Relaxed structures: Pnma LaScO3(100) on F-43m AlAs(110)

1 cell of LaScO3(100) on 2 of AlAs(110), with [001] along [001]; the film is strained by −0.1% and −0.8% in the plane and +0.4% along its normal. The learned potential PET-MAD placed the film on the substrate, for up to three pairs of terminations. DFT then relaxed up to 6 Å on each side of the interface, with the rest of the substrate held and the rest of the film rigid, and the same atoms of each slab alone.

The interface (18 Al, 18 As, 14 La, 42 O and 14 Sc atoms), relaxed in r2SCAN+rVV10:
106
Lattice="0 5.6672 0 -8.0146 0 0 0 0 50.4" pbc="T T F"
As -6.015 4.08 6.676
As -2.008 4.08 6.676
Al -4.011 5.238 7.355
Al -0.003 5.238 7.355
Al -6.01 2.849 8.798
Al -2.003 2.849 8.798
As -4.008 1.425 8.911
As -0.001 1.425 8.911
As -6.01 4.222 10.874
As -2.003 4.222 10.874
Al -8.013 5.653 10.914
Al -4.006 5.653 10.914
As -4.007 1.417 12.897
As 0 1.417 12.897
Al -6.011 2.834 12.897
Al -2.004 2.834 12.897
Al -4.007 0 14.9
Al 0 0 14.9
As -6.011 4.25 14.9
As -2.004 4.25 14.9
As -4.007 1.417 16.904
As 0 1.417 16.904
Al -6.011 2.834 16.904
Al -2.004 2.834 16.904
As -6.011 4.241 18.914
As -2.003 4.253 18.901
Al -8.009 5.664 18.905
Al -4.012 5.664 18.905
As -8.011 1.418 20.906
As -4.01 1.418 20.906
Al -6.011 2.84 20.932
Al -2.003 2.822 20.89
Al -3.943 5.613 22.853
Al -0.063 5.613 22.853
As -2.003 4.084 22.955
As -6.01 4.165 22.986
O -3.857 0.776 24.429
O -0.148 0.776 24.429
Sc -3.945 2.56 25.475
Sc -0.059 2.56 25.475
La -6.009 5.581 25.62
O -6.009 2.222 25.803
La -2.002 5.408 25.788
O -2.002 2.984 25.926
O -7.7 4.267 26.643
O -4.318 4.267 26.643
O -3.728 1.387 27.18
O -0.276 1.387 27.181
La -6.009 2.627 28.147
O -2.002 4.914 28.237
Sc -3.988 5.402 28.414
Sc -0.016 5.402 28.413
O -6.009 0.236 28.486
La -2.002 2.534 28.499
O -7.598 3.737 29.564
O -4.421 3.737 29.564
O -3.584 0.905 30.078
O -0.417 0.905 30.079
La -6.009 5.359 31.002
O -2.004 3.15 31.074
Sc -8.011 2.586 31.264
Sc -4.005 2.586 31.265
O -6.007 2.026 31.457
La -2 5.481 31.526
O -7.589 4.269 32.445
O -4.42 4.27 32.447
O -3.585 1.436 32.989
O -0.419 1.434 32.986
La -6.007 2.65 33.91
O -1.999 4.861 33.977
Sc -8.011 5.421 34.168
Sc -4.004 5.421 34.169
O -6.012 0.318 34.361
La -2.002 2.524 34.431
O -7.592 3.738 35.356
O -4.429 3.739 35.356
O -3.584 0.905 35.889
O -0.417 0.905 35.89
La -6.009 5.359 36.813
O -2.004 3.15 36.885
Sc -8.011 2.586 37.075
Sc -4.005 2.586 37.076
O -6.007 2.026 37.268
La -2 5.481 37.337
O -7.589 4.269 38.256
O -4.42 4.27 38.258
O -3.585 1.436 38.8
O -0.419 1.434 38.797
La -6.007 2.639 39.679
O -2.001 4.878 39.854
Sc -8.003 5.448 39.994
Sc -4.014 5.448 39.993
O -6.009 0.319 40.186
La -2.001 2.487 40.266
O -7.612 3.702 41.094
O -4.405 3.705 41.099
O -3.608 0.955 41.704
O -0.393 0.954 41.702
O -2.001 2.985 42.741
La -6.006 5.455 42.709
Sc -7.916 2.755 42.811
Sc -4.1 2.756 42.814
La -2.001 5.314 43.043
O -6.007 2.076 43.138
O -7.896 4.542 43.749
O -4.121 4.541 43.755

The strained slab of Pnma LaScO3(100) alone (14 La, 42 O and 14 Sc atoms), relaxed in r2SCAN+rVV10:
70
Lattice="0 5.6672 0 -8.0146 0 0 0 0 33.6" pbc="T T F"
O -3.886 0.614 7.218
O -0.116 0.614 7.218
O -2.001 3.069 7.831
La -6.008 5.499 7.936
Sc -3.91 2.396 8.142
Sc -0.092 2.396 8.142
O -6.008 2.199 8.198
La -2.001 5.362 8.272
O -7.634 4.191 9.262
O -4.382 4.191 9.262
O -3.618 1.447 9.867
O -0.385 1.447 9.867
La -6.008 2.666 10.695
O -2.001 4.845 10.8
Sc -3.994 5.378 10.973
Sc -0.008 5.378 10.972
O -6.008 0.274 11.073
La -2.001 2.514 11.285
O -7.594 3.735 12.186
O -4.424 3.735 12.186
O -3.583 0.885 12.701
O -0.416 0.884 12.702
La -6.008 5.338 13.625
O -2.003 3.129 13.697
Sc -8.01 2.565 13.888
Sc -4.005 2.565 13.889
O -6.006 2.006 14.081
La -1.999 5.46 14.149
O -7.588 4.248 15.068
O -4.419 4.249 15.07
O -3.584 1.415 15.612
O -0.418 1.413 15.609
La -6.006 2.629 16.534
O -1.998 4.84 16.601
Sc -8.01 5.4 16.791
Sc -4.003 5.4 16.792
O -6.011 0.297 16.984
La -2.001 2.503 17.055
O -7.591 3.717 17.979
O -4.428 3.718 17.979
O -3.583 0.885 18.512
O -0.416 0.884 18.513
La -6.008 5.338 19.436
O -2.003 3.129 19.508
Sc -8.01 2.565 19.699
Sc -4.005 2.565 19.699
O -6.006 2.006 19.892
La -1.999 5.46 19.96
O -7.588 4.248 20.879
O -4.419 4.249 20.881
O -3.584 1.415 21.423
O -0.418 1.413 21.42
La -6.006 2.619 22.302
O -2 4.858 22.477
Sc -8.002 5.427 22.617
Sc -4.014 5.427 22.617
O -6.008 0.298 22.809
La -2 2.467 22.89
O -7.612 3.681 23.718
O -4.404 3.684 23.722
O -3.607 0.934 24.327
O -0.392 0.933 24.325
La -6.005 5.434 25.332
Sc -7.915 2.734 25.435
Sc -4.099 2.735 25.437
O -2 2.964 25.364
La -2 5.293 25.667
O -6.006 2.056 25.761
O -7.895 4.521 26.372
O -4.12 4.52 26.378
